Relaxed structures: amorphous Ge31Si28Se33Te8

A learned potential made each cell by melting and quenching, and DFT then relaxed it at 0 K.

A cell of the glass, with its volume free (31 Ge, 33 Se, 28 Si and 8 Te atoms), relaxed in r2SCAN+rVV10:
100
Lattice="13.8495 0 0 0 13.8495 0 0 0 13.8495" pbc="T T T"
Ge 11.892 4.125 0.045
Se 7.413 12.345 0.003
Se 9.108 1.601 0.402
Se 5.474 1.849 0.39
Se 7.861 7.524 0.556
Ge 13.019 6.229 0.911
Si 0.312 10.269 0.893
Se 0.52 12.561 0.871
Si 11.116 0.473 1.127
Ge 1.386 1.677 1.139
Ge 1.573 5.754 1.15
Ge 6.112 6.054 1.24
Ge 12.687 2.254 1.396
Si 4.51 10.643 1.446
Te 10.306 10.031 1.747
Si 7.251 2.165 1.781
Ge 2.384 9.574 1.784
Ge 7.91 4.451 1.945
Se 4.256 12.814 2.231
Ge 1.744 3.732 2.501
Si 2.742 7.366 2.478
Si 12.686 9.615 2.588
Si 5.048 7.391 2.919
Se 5.836 9.569 2.999
Se 10.697 13.226 3.049
Si 12.432 7.301 3.057
Se 3.991 3.923 3.344
Ge 11.837 3.122 3.528
Se 6.972 0.851 3.591
Ge 9.708 4.545 3.661
Te 10.042 7.138 3.973
Ge 1.881 10.433 4.051
Si 3.169 12.447 4.25
Se 1.637 0.296 4.422
Si 10.768 1.2 4.44
Ge 0.165 3.929 4.424
Se 13.362 10.75 4.47
Si 2.177 7.128 4.709
Ge 13.817 6.33 4.815
Se 5.778 6.663 4.972
Si 8.561 1.688 5.067
Ge 3.749 5.376 5.249
Se 8.483 3.889 5.648
Se 2.672 9.051 5.828
Se 11.892 0.362 6.232
Te 4.729 12.166 6.241
Se 5.034 2.161 6.515
Si 1.76 0.63 6.684
Se 8.139 0.295 6.83
Ge 10.733 6.71 6.916
Te 0.94 3.051 6.981
Se 13.316 6.396 7.203
Ge 3.56 3.902 7.257
Si 3.95 0.387 7.419
Te 10.852 9.338 7.528
Si 10.204 0.604 7.753
Se 0.638 13.355 8.317
Se 6.253 5.097 8.384
Se 10.488 2.713 8.596
Se 3.102 7.094 8.691
Ge 0.719 8.015 8.921
Se 7.06 8.907 8.947
Se 9.674 6.214 9.428
Te 10.588 12.608 9.374
Ge 1.361 1.586 9.487
Ge 9.337 8.626 9.466
Ge 4.138 4.68 9.626
Se 3.919 10.373 9.602
Ge 3.621 0.657 9.878
Se 13.057 4.545 10.012
Se 6.792 12.358 10.139
Se 5.462 2.217 10.198
Ge 7.515 5.576 10.334
Si 4.019 8.252 10.464
Si 10.14 2.428 10.845
Si 6.318 7.673 10.781
Te 0.283 11.088 10.88
Ge 0.374 6.393 10.974
Si 9.807 0.135 11.33
Si 4.947 11.584 11.254
Ge 0.174 1.58 11.638
Si 12.226 3.236 11.687
Si 8.252 3.631 11.71
Ge 9.465 9.229 11.896
Se 3.598 13.26 11.946
Si 7.559 13.594 11.897
Si 6.601 1.903 12.166
Se 2.82 8.408 12.401
Ge 13.594 13.098 12.461
Se 10.464 7.098 12.613
Ge 2.334 5.954 12.662
Si 12.733 7.361 12.665
Si 7.158 8.817 12.675
Ge 13.074 9.69 12.747
Se 1.867 2.797 12.815
Te 4.948 5.261 12.785
Ge 11.204 13.009 12.986
Si 10.926 10.642 13.225
Si 5.843 10.717 13.26
Ge 9.37 4.137 13.821

A cell of the glass, with its volume free (31 Ge, 33 Se, 28 Si and 8 Te atoms), relaxed in r2SCAN+rVV10:
100
Lattice="13.8762 0 0 0 13.8762 0 0 0 13.8762" pbc="T T T"
Se 0.997 2.602 0.199
Si 13.6 4.5 0.21
Te 5.969 5.885 0.597
Se 0.636 11.405 0.819
Ge 2.496 7.983 1.042
Te 4.831 12.493 1.113
Se 8.988 13.322 1.323
Se 7.499 9.361 1.596
Ge 12.665 7.038 1.954
Se 12.305 4.632 2.055
Se 8.549 3.396 2.163
Ge 4.197 6.713 2.306
Se 10.226 7.358 2.322
Ge 1.705 9.91 2.275
Se 12.164 1.116 2.483
Si 7.073 12.86 2.563
Si 6.858 4.847 2.702
Se 11.748 10.659 2.949
Se 4.921 1.594 2.992
Si 10.119 0.318 3.129
Se 3.038 4.731 3.073
Ge 3.604 11.175 3.113
Si 7.294 10.738 3.399
Si 5.019 3.754 3.687
Si 8.61 1.932 3.957
Si 10.968 8.643 3.951
Si 6.674 0.642 4.15
Te 1.832 1.384 4.106
Ge 0.049 9.952 4.092
Se 7.538 6.461 4.164
Ge 5.319 7.532 4.39
Ge 5.355 10.042 4.505
Ge 10.608 12.27 4.471
Ge 13.187 1.669 4.624
Se 13.015 7.737 4.607
Ge 2.289 12.728 4.578
Si 8.797 10.932 5.171
Te 13.359 4.255 5.292
Ge 10.544 5.057 5.643
Se 9.777 8.95 5.839
Si 0.468 11.581 5.792
Si 9.266 2.947 5.927
Ge 5.092 3.975 6.057
Se 2.868 8.912 6.268
Ge 12.161 12.363 6.28
Ge 6.128 0.05 6.423
Ge 3.92 12.84 6.354
Si 5.086 6.357 6.508
Si 12.431 0.791 6.694
Si 4.499 10.551 6.686
Ge 7.763 12.104 7.042
Si 3.258 2.961 7.305
Te 7.218 3.197 7.405
Ge 1.062 4.089 7.468
Ge 10.304 1.536 7.562
Se 7.069 6.853 7.564
Ge 2.618 0.587 7.691
Si 3.369 7.25 7.815
Se 1.217 6.447 7.988
Te 1.034 10.791 8.098
Si 0.275 0.654 8.243
Te 10.523 5.532 8.233
Ge 6.271 10.658 8.352
Si 11.486 11.912 8.533
Ge 9.48 13.276 8.53
Se 10.865 9.724 9.034
Ge 5.79 0.351 9.228
Si 0.349 2.696 9.325
Si 10.352 3.242 9.28
Ge 6.484 8.41 9.266
Se 3.94 3.837 9.384
Ge 13.571 12.566 9.568
Se 4.152 8.004 9.839
Se 3.168 0.37 10.089
Se 5.72 11.972 10.258
Si 2.353 2.544 10.487
Ge 12.241 2.751 10.616
Se 12.744 6.158 10.709
Si 9.668 13.689 10.906
Se 0.85 9.188 10.995
Ge 5.779 2.337 11.106
Se 6.966 4.491 11.065
Si 8.928 3.392 11.188
Si 10.095 9.774 11.179
Te 8.187 8.064 11.3
Se 11.782 0.547 11.571
Ge 0.1 11.399 11.865
Se 8.25 1.294 12.052
Si 13.316 7.855 12.11
Si 12.169 4.503 12.206
Se 2.581 5.614 12.208
Se 9.43 11.762 12.173
Si 2.613 3.362 12.641
Se 9.977 4.579 12.866
Se 11.438 8.958 12.949
Ge 2.463 11.649 13.026
Se 3.702 9.234 13.236
Se 4.541 2.401 13.31
Ge 0.875 6.589 13.678
Ge 6.069 10.351 13.666

A cell of the glass, with its volume free (31 Ge, 33 Se, 28 Si and 8 Te atoms), relaxed in r2SCAN+rVV10:
100
Lattice="14.0219 0 0 0 14.0219 0 0 0 14.0219" pbc="T T T"
Se 11.408 1.154 0.053
Si 7.97 9.99 0.134
Si 13.191 6.236 0.16
Te 4.784 1.899 0.43
Se 4.327 5.822 0.733
Se 12.238 4.294 0.906
Ge 0.099 9.618 0.85
Si 9.76 7.243 1.025
Te 3.62 9.747 1.01
Si 10.305 13.417 1.026
Se 1.39 3.382 1.069
Se 1.751 13.25 1.127
Ge 11.803 10.319 1.158
Se 8.37 3.372 1.305
Si 3.604 3.857 1.518
Si 0.587 7.397 1.71
Ge 10.091 4.967 1.808
Si 3.638 0.294 2.013
Si 1.635 11.1 1.979
Se 5.541 13.074 2.016
Ge 3.055 7.321 2.37
Se 12.067 12.524 2.412
Ge 7.123 9.88 2.47
Se 8.898 0.135 2.641
Ge 10.533 8.83 2.637
Ge 5.006 10.956 2.924
Te 6.966 7.304 3.07
Si 3.924 3.405 3.816
Si 13.94 7.017 3.944
Ge 9.056 10.304 3.852
Ge 10.048 12.512 3.901
Se 3.017 1.265 4.014
Ge 11.124 4.919 3.984
Ge 11.61 7.313 4.159
Ge 13.665 4.463 4.268
Ge 1.6 10.957 4.458
Se 6.036 3.592 4.728
Ge 3.826 8.6 4.972
Se 2.857 4.989 5.117
Si 3.976 10.993 5.069
Se 0.121 12.667 5.203
Si 5.958 7.588 5.374
Ge 0.717 8.771 5.463
Te 5.85 12.695 5.924
Ge 5.09 5.424 6.036
Te 10.298 13.692 6.136
Si 10.666 4.413 6.241
Ge 9.226 9.719 6.167
Ge 10.951 8.009 6.379
Se 9.148 2.801 6.604
Se 12.91 4.396 6.693
Se 2.475 8.023 6.927
Si 7.12 8.917 6.944
Ge 12.948 9.117 7.227
Si 9.983 11.597 7.491
Ge 3.995 1.845 7.577
Ge 0.38 12.468 7.636
Si 6.087 10.904 7.69
Ge 3.063 12.413 7.678
Si 10.064 6.213 7.787
Se 13.816 0.795 8.035
Ge 12.283 11.279 8.246
Se 1.869 3.429 8.301
Si 5.022 5.096 8.487
Ge 8.117 7.529 8.621
Ge 8.927 4.039 8.688
Se 5.844 2.99 8.795
Ge 7.977 11.769 8.859
Se 4.229 10.637 8.973
Ge 13.547 7.649 9.123
Si 1.263 1.537 9.585
Si 2.931 5.038 9.64
Se 11.564 6.253 9.601
Se 7.444 13.917 9.696
Te 3.382 0.172 9.766
Ge 12.962 4.062 10.055
Te 6.305 6.508 10.142
Si 10.683 3.14 10.231
Se 11.013 0.854 10.279
Se 9.422 8.635 10.311
Si 1.336 6.696 10.529
Si 12.314 11.235 10.644
Si 8.405 10.572 10.851
Se 12.707 8.962 11.103
Si 9.194 13.89 11.175
Se 2.461 8.528 11.416
Se 0.298 1.796 11.644
Te 3.84 3.784 11.631
Si 10.212 11.787 11.661
Se 0.17 12.059 11.733
Ge 13.917 5.432 12.007
Se 9.529 3.949 12.096
Ge 0.596 9.748 12.407
Se 6.665 10.744 12.391
Ge 1.485 3.716 12.698
Se 8.031 0.592 13.053
Se 11.402 7.524 13.478
Si 9.449 2.302 13.617
Se 7.976 7.722 13.694
Si 10 11.328 13.925

A cell of the glass, with its volume free (31 Ge, 33 Se, 28 Si and 8 Te atoms), relaxed in r2SCAN+rVV10:
100
Lattice="13.7423 0 0 0 13.7423 0 0 0 13.7423" pbc="T T T"
Si 9.609 9.316 0.156
Si 12.712 11.805 0.165
Si 1.774 8.981 0.284
Ge 9.825 0.319 0.417
Ge 0.728 5.267 0.415
Se 7.756 8.034 0.391
Ge 11.978 5.783 0.64
Si 13.39 9.711 1.048
Si 4.3 6.548 1.633
Se 3.468 8.71 1.817
Ge 11.086 12.481 1.789
Se 3.388 2.754 1.884
Se 8.684 1.763 1.991
Se 13.558 2.364 1.979
Si 9.739 10.507 2.139
Ge 2.446 5.013 2.413
Ge 5.89 3.204 2.614
Te 2.71 12.367 2.577
Se 10.76 5.454 2.69
Te 7.439 11.009 2.94
Se 5.806 0.767 3.05
Se 6.032 6.811 3.144
Se 0.23 7.11 3.075
Si 3.558 0.922 3.366
Ge 11.854 3.481 3.4
Si 12.943 9.157 3.353
Si 10.056 1.932 3.811
Se 10.667 9.191 3.804
Ge 10.974 13.458 4.058
Te 13.491 13.216 4.716
Te 3.181 4.994 5.106
Ge 0.783 6.167 5.214
Si 4.961 6.868 5.164
Ge 6.211 3.523 5.286
Se 8.788 6.182 5.287
Ge 13.251 4.051 5.41
Se 0.08 9.899 5.374
Si 8.56 2.703 5.516
Se 3.871 8.864 5.46
Ge 7.634 10.549 5.61
Se 5.811 12.363 5.639
Ge 3.074 0.959 5.755
Ge 9.534 12.339 5.795
Ge 0.878 2.176 6.38
Ge 6.672 5.72 6.445
Ge 3.324 12.221 6.455
Si 9.439 4.522 6.729
Si 0.146 8.003 6.662
Si 4.95 2.075 6.801
Se 8.656 0.793 6.905
Si 6.384 0.233 7.191
Si 12.809 12.948 7.152
Ge 11.718 4.526 7.346
Se 12.525 1.421 7.518
Se 10.973 11.764 7.645
Si 3.466 8.538 7.713
Ge 12.043 6.929 7.905
Se 10.129 8.336 7.886
Se 3.771 6.358 8.232
Se 1.303 8.838 8.418
Se 1.667 3.462 8.516
Si 7.936 5.08 8.484
Te 0.934 12.316 8.715
Ge 4.192 12.487 8.807
Ge 3.976 2.532 9.029
Te 4.922 9.928 9.198
Se 6.494 13.201 9.288
Se 7.288 3.151 9.514
Si 11.761 3.323 9.51
Ge 5.624 6.894 9.851
Si 0.169 2.514 10.085
Si 9.676 8.47 10.138
Ge 5.258 4.299 10.26
Se 12.725 6.627 10.292
Ge 3.304 0.436 10.403
Se 10.63 1.489 10.399
Ge 8.572 6.401 10.439
Se 8.341 10.3 10.378
Si 0.872 0.295 10.626
Ge 10.747 5.121 10.738
Se 12.94 10.242 10.663
Si 11.732 8.506 11.345
Ge 11.576 12.032 11.728
Se 4.55 7.748 11.831
Se 0.867 3.4 12.218
Si 9.482 10.996 12.264
Te 4.708 0.084 12.576
Se 2.615 10.574 12.574
Te 4.665 3.717 12.719
Si 7.579 6.229 12.725
Se 1.389 7.172 12.707
Ge 11.042 2.008 12.757
Si 10.591 4.376 13.01
Se 8.163 12.798 12.972
Ge 0.514 13.477 13.043
Si 5.268 6.107 13.203
Si 13.322 1.879 13.484
Se 8.381 4.253 13.528
Ge 11.724 8.184 13.731
Ge 2.711 12.683 13.73

A cell of the glass, with its volume free (31 Ge, 33 Se, 28 Si and 8 Te atoms), relaxed in r2SCAN+rVV10:
100
Lattice="14.0032 0 0 0 14.0032 0 0 0 14.0032" pbc="T T T"
Se 13.649 4.173 0.04
Se 0.224 11.964 0.026
Si 8.456 1.641 0.165
Si 0.924 6.091 0.378
Ge 8.357 11.564 0.357
Ge 4.837 2.275 0.584
Se 12.081 0.935 0.7
Se 8.028 6.634 0.688
Si 12.174 12.641 0.824
Ge 10.948 5.065 0.889
Ge 3.71 11.915 1.136
Ge 7.503 13.716 1.224
Ge 5.09 13.901 1.577
Se 12.001 8.716 1.694
Ge 9.317 3.14 1.83
Si 1.423 12.17 1.968
Ge 4.446 5.91 2.075
Se 8.517 10.093 2.216
Se 4.828 10.156 2.378
Si 6.745 6.186 2.528
Se 1.186 3.204 2.587
Ge 4.858 3.561 2.65
Ge 0.876 6.825 2.713
Si 10.661 10.102 2.914
Se 11.719 12.149 3.016
Ge 7.286 3.929 3.097
Se 11.737 4.776 3.272
Si 13.529 8.648 3.408
Se 8.616 13.801 3.384
Si 3.085 7.16 3.596
Ge 1.102 10.45 3.6
Ge 13.12 1.663 3.725
Ge 10.376 1.823 3.716
Si 13.945 4.897 3.723
Ge 0.9 13.797 3.743
Si 3.285 9.484 3.92
Si 2.983 2.974 4.044
Ge 4.88 13.684 4.051
Se 6.839 7.494 4.429
Si 2.885 0.762 4.71
Ge 6.936 0.739 4.875
Se 10.274 9.39 5.004
Si 7.327 3.049 5.339
Se 0.503 12.05 5.395
Ge 12.332 8.21 5.514
Si 5.127 11.904 5.706
Se 3.312 6.547 5.878
Se 7.284 11.203 5.891
Ge 2.365 4.269 5.996
Te 9.665 3.07 6.088
Ge 13.963 4.775 6.137
Ge 5.797 6.122 6.144
Se 3.877 10.017 6.072
Ge 11.589 5.889 6.294
Te 13.423 2.182 6.365
Si 7.872 13.315 6.525
Se 10.169 13.261 6.65
Ge 2.944 0.739 7.098
Si 5.814 3.795 7.067
Si 3.545 3.011 7.642
Te 13.216 9.515 7.63
Si 4.74 13.264 7.622
Se 6.699 7.546 7.77
Ge 0.777 13.571 7.774
Se 9.197 9.752 8.305
Se 6.756 0.096 8.412
Se 10.83 6.495 8.564
Si 11.188 8.705 8.903
Si 10.155 13.358 8.93
Se 6.964 4.088 9.052
Se 5.24 10.005 9.399
Si 4.021 11.941 9.402
Se 9.78 1.525 9.526
Ge 0.387 3.7 9.481
Si 6.399 6.253 9.617
Te 1.606 11.708 9.608
Si 8.977 11.499 9.744
Se 2.874 3.252 9.806
Se 12.112 12.534 9.827
Se 4.23 6.461 10.324
Te 13.752 1.467 10.849
Ge 6.839 11.135 10.758
Se 7.965 7.015 11.097
Si 11.281 1.861 11.243
Se 11.42 9.023 11.197
Si 10.778 11.187 11.151
Te 5.063 13.037 11.561
Te 10.764 4.293 11.701
Ge 13.422 4.921 11.681
Si 4.34 7.228 12.463
Te 0.051 7.429 12.462
Se 3.066 9.192 12.621
Se 6.683 2.575 13.028
Ge 6.686 7.734 12.991
Ge 6.782 10.203 13.03
Si 10.39 0.705 13.088
Si 4.491 10.932 13.12
Se 3.207 3.347 13.188
Ge 10.438 12.255 13.235
Ge 3.255 5.63 13.96

A cell of the glass, with its volume free (31 Ge, 33 Se, 28 Si and 8 Te atoms), relaxed in r2SCAN+rVV10:
100
Lattice="13.7525 0 0 0 13.7525 0 0 0 13.7525" pbc="T T T"
Si 2.273 11.406 0.03
Se 12.727 2.809 0.116
Se 2.055 4.438 0.051
Se 4.205 12.56 0.183
Si 10.64 1.893 0.304
Si 0.432 6.026 0.316
Se 4.56 2.269 0.699
Se 8.141 5.787 0.778
Si 0.515 12.749 0.822
Ge 5.164 8.629 1.158
Se 7.357 11.132 1.198
Te 10.617 8.677 1.378
Te 2.222 9.241 1.424
Ge 7.881 8.34 1.573
Si 3.646 0.459 1.705
Se 1.386 0.809 1.944
Ge 11.208 6.195 1.861
Ge 8.937 12.986 2.136
Se 12.939 11.541 2.183
Se 9.869 2.044 2.404
Si 6.884 5.088 2.483
Se 13.603 6.259 2.503
Ge 5.961 2.858 2.577
Te 4.653 6.449 2.78
Ge 7.054 0.731 3.046
Si 4.857 13.692 3.644
Ge 11.718 2.748 3.992
Se 10.504 5.341 4.026
Te 4.452 11.264 3.974
Ge 8.015 8.181 4.135
Si 8.233 5.797 4.242
Ge 0.727 12.227 4.157
Se 4.451 3.298 4.479
Ge 8.764 12.407 4.706
Te 12.228 13.694 4.718
Ge 3.859 7.994 4.946
Ge 8.107 1.023 5.248
Se 0.143 8.157 5.208
Se 10.096 8.905 5.22
Ge 6.646 11.121 5.373
Si 4.479 1.252 5.534
Ge 6.263 8.703 5.802
Si 10.063 2.345 5.855
Ge 0.23 10.415 5.993
Se 3.092 5.938 6.139
Se 7.537 5.1 6.301
Se 2.522 0.397 6.414
Te 13.685 3.358 6.498
Si 11.113 0.562 6.922
Si 6.406 0.938 6.898
Si 1.276 7.065 6.868
Ge 9.947 12.203 6.857
Ge 9.523 4.168 7.359
Ge 9.782 7.974 7.401
Se 2.232 10.578 7.385
Ge 12.009 10.958 7.504
Se 6.015 12.433 7.484
Ge 13.464 5.55 7.914
Si 7.338 8.089 7.862
Si 11.045 6.001 8.015
Se 3.757 3.334 8.291
Si 2.419 1.463 8.447
Si 2.038 8.589 8.438
Si 8.117 11.933 8.504
Se 5.658 6.648 8.801
Si 12.232 0.509 8.942
Ge 0.188 2.231 8.862
Si 7.038 1.713 9.051
Se 10.645 9.652 9.076
Se 13.326 12.267 9.07
Si 8.227 3.721 9.32
Ge 7.279 9.888 9.483
Si 4.036 8.241 9.692
Se 0.243 8.212 9.825
Si 4.94 2.243 9.958
Se 4.979 10.299 9.974
Ge 0.268 4.413 10.096
Si 8.304 13.682 10.051
Se 10.544 6.451 10.241
Te 3.406 0.329 10.492
Si 10.512 0.651 10.537
Ge 7.19 5.604 10.703
Ge 9.942 2.938 10.816
Ge 11.729 4.586 11.175
Ge 2.481 5.012 11.501
Se 1.993 10.955 11.575
Te 5.167 4.039 11.73
Ge 3.147 7.4 11.769
Ge 11.033 9.201 11.771
Se 8.05 9.312 11.766
Ge 13.717 9.607 11.832
Se 7.222 13.208 12.048
Se 13.425 13.412 12.526
Si 11.174 13.737 12.702
Se 5.193 7.199 12.905
Si 8.205 11.329 12.883
Se 8.907 2.921 12.967
Se 10.525 11.52 13.1
Si 1.26 8.041 13.163
Ge 12.03 5.078 13.528
